Relaxed structures from a DFT study of gaseous TaS2; name: tantalum disulfide

They can include metastable forms and fragments. An ion may have rearranged or come apart. Learned potentials proposed many of the starting structures.

The neutral form of TaS2 (2 S and 1 Ta atoms, doublet), relaxed in ωB97X-D3(BJ):
3
pbc="F F F"
Ta -0.206 -0.693 0.387
S 1.733 0.197 0.406
S -1.527 0.496 -0.793

The cation of TaS2 (2 S and 1 Ta atoms, charge +1, singlet), relaxed in ωB97X-D3(BJ):
3
pbc="F F F"
Ta -0.21 -0.709 0.418
S 1.668 0.231 0.367
S -1.458 0.477 -0.785

The anion of TaS2 (2 S and 1 Ta atoms, charge -1, singlet), relaxed in ωB97X-D3(BJ):
3
pbc="F F F"
Ta -0.614 0.296 0.188
S 1.141 1.573 -0.083
S -0.528 -1.869 -0.106
